Relaxed surfaces of Li3Mg2Si5 (P4/mmm)

Miller indices refer to the conventional cell with roughly a = 2.7 Å, c = 20.3 Å. A slab's termination, or an adsorbate's site, needn't be the most stable one. Unless it was free, the lattice is the bulk crystal's, which may come from another functional.

A (110) slab (18 Li, 12 Mg and 30 Si atoms), relaxed in r2SCAN:
60
Lattice="3.8765 0 0 0 20.2431 0 0 0 24.0114" pbc="T T F"
Mg 0 4.072 6.497
Mg 0 16.171 6.497
Li 0 0 6.58
Li 0 8.179 6.624
Li 0 12.064 6.624
Si 1.938 2.02 6.972
Si 1.938 6.111 7.006
Si 1.938 14.132 7.006
Si 1.938 18.223 6.972
Si 1.938 10.122 7.155
Si 0 2.012 8.534
Si 0 18.231 8.534
Si 0 6.08 8.565
Si 0 10.122 8.601
Si 0 14.163 8.565
Mg 1.938 4.046 8.834
Mg 1.938 16.197 8.834
Li 1.938 0 8.877
Li 1.938 8.109 8.954
Li 1.938 12.134 8.954
Li 0 0 10.88
Mg 0 4.056 10.881
Li 0 8.146 10.907
Li 0 12.097 10.907
Mg 0 16.187 10.881
Si 1.938 2 11.207
Si 1.938 6.111 11.214
Si 1.938 10.122 11.243
Si 1.938 14.132 11.214
Si 1.938 18.243 11.207
Si 0 2 12.804
Si 0 6.111 12.797
Si 0 10.122 12.768
Si 0 14.132 12.797
Si 0 18.243 12.804
Li 1.938 0 13.131
Mg 1.938 4.056 13.13
Li 1.938 8.146 13.104
Li 1.938 12.097 13.104
Mg 1.938 16.187 13.13
Li 0 0 15.135
Li 0 8.109 15.057
Li 0 12.134 15.057
Mg 0 4.046 15.177
Mg 0 16.197 15.177
Si 1.938 6.08 15.446
Si 1.938 10.122 15.411
Si 1.938 14.163 15.446
Si 1.938 2.012 15.478
Si 1.938 18.231 15.478
Si 0 10.122 16.856
Si 0 2.02 17.039
Si 0 6.111 17.005
Si 0 14.132 17.005
Si 0 18.223 17.039
Li 1.938 0 17.432
Li 1.938 8.179 17.387
Li 1.938 12.064 17.387
Mg 1.938 4.072 17.514
Mg 1.938 16.171 17.514

A (215) slab (27 Li, 18 Mg and 45 Si atoms), relaxed in r2SCAN:
90
Lattice="6.1294 0 0 0 21.1507 0 0 0 23.7299" pbc="T T F"
Mg 3.71 17.89 6.835
Mg 4.867 5.194 6.883
Li 1.016 1.156 7.136
Li 2.231 9.633 7.225
Li 5.965 13.676 7.213
Si 4.984 20.48 7.243
Si 0.047 7.781 7.311
Si 2.737 3.595 7.419
Si 1.596 16.284 7.408
Si 3.854 11.995 7.549
Mg 0.895 18.852 7.693
Mg 2.075 6.155 7.756
Li 4.481 1.79 8.113
Li 5.654 10.253 8.212
Li 3.294 14.477 8.197
Si 0.518 3.752 8.319
Si 5.5 16.456 8.301
Si 4.05 8.021 8.389
Si 2.855 20.711 8.35
Si 1.717 12.241 8.541
Mg 5.672 6.054 9.447
Mg 4.501 18.77 9.391
Si 1.127 8.343 9.511
Si 6.077 21.047 9.46
Li 1.953 1.861 9.561
Li 3.162 10.322 9.642
Li 0.741 14.572 9.573
Si 2.424 16.829 9.647
Si 3.615 4.136 9.656
Si 4.727 12.593 9.695
Mg 1.883 19.338 10.542
Si 3.821 0.233 10.579
Li 5.579 2.352 10.643
Si 1.358 4.385 10.628
Mg 3.077 6.657 10.593
Si 5.046 8.661 10.616
Si 0.153 17.088 10.608
Li 0.64 10.808 10.714
Si 2.514 12.907 10.74
Li 4.377 15.055 10.65
Si 3.726 17.437 11.699
Si 4.868 4.741 11.8
Li 1.845 15.361 11.834
Mg 5.536 19.615 11.84
Si 1.261 0.588 11.93
Li 3.065 2.664 11.865
Mg 0.593 6.865 11.89
Li 4.284 11.118 11.896
Si 0 13.24 11.865
Si 2.404 9.042 12.031
Si 3.615 13.572 12.99
Li 5.489 15.671 13.016
Si 4.772 0.944 13.102
Li 0.55 2.977 13.087
Si 5.977 9.392 13.122
Li 1.752 11.424 13.08
Si 1.083 17.819 13.114
Mg 3.053 19.823 13.136
Si 2.308 5.096 13.151
Mg 4.246 7.141 13.188
Si 1.402 13.886 14.035
Si 2.514 1.192 14.074
Si 3.706 9.651 14.083
Li 2.967 16.157 14.088
Li 4.177 3.468 14.169
Li 5.389 11.908 14.157
Si 5.002 18.136 14.219
Si 0.053 5.433 14.27
Mg 1.629 7.709 14.339
Mg 0.457 20.426 14.283
Si 4.412 14.238 15.189
Si 2.079 18.458 15.34
Si 5.612 1.577 15.411
Si 3.274 5.768 15.379
Si 0.629 10.023 15.429
Li 2.836 12.003 15.533
Li 0.475 16.226 15.518
Li 1.648 3.539 15.617
Mg 5.235 7.628 16.037
Mg 4.054 20.325 15.974
Si 2.276 14.485 16.181
Si 3.392 1.734 16.311
Si 4.534 10.196 16.322
Si 6.083 18.699 16.419
Si 1.146 6 16.487
Li 0.164 12.803 16.517
Li 3.898 16.847 16.505
Li 5.113 4.173 16.594
Mg 1.262 0.135 16.847
Mg 2.419 8.589 16.895
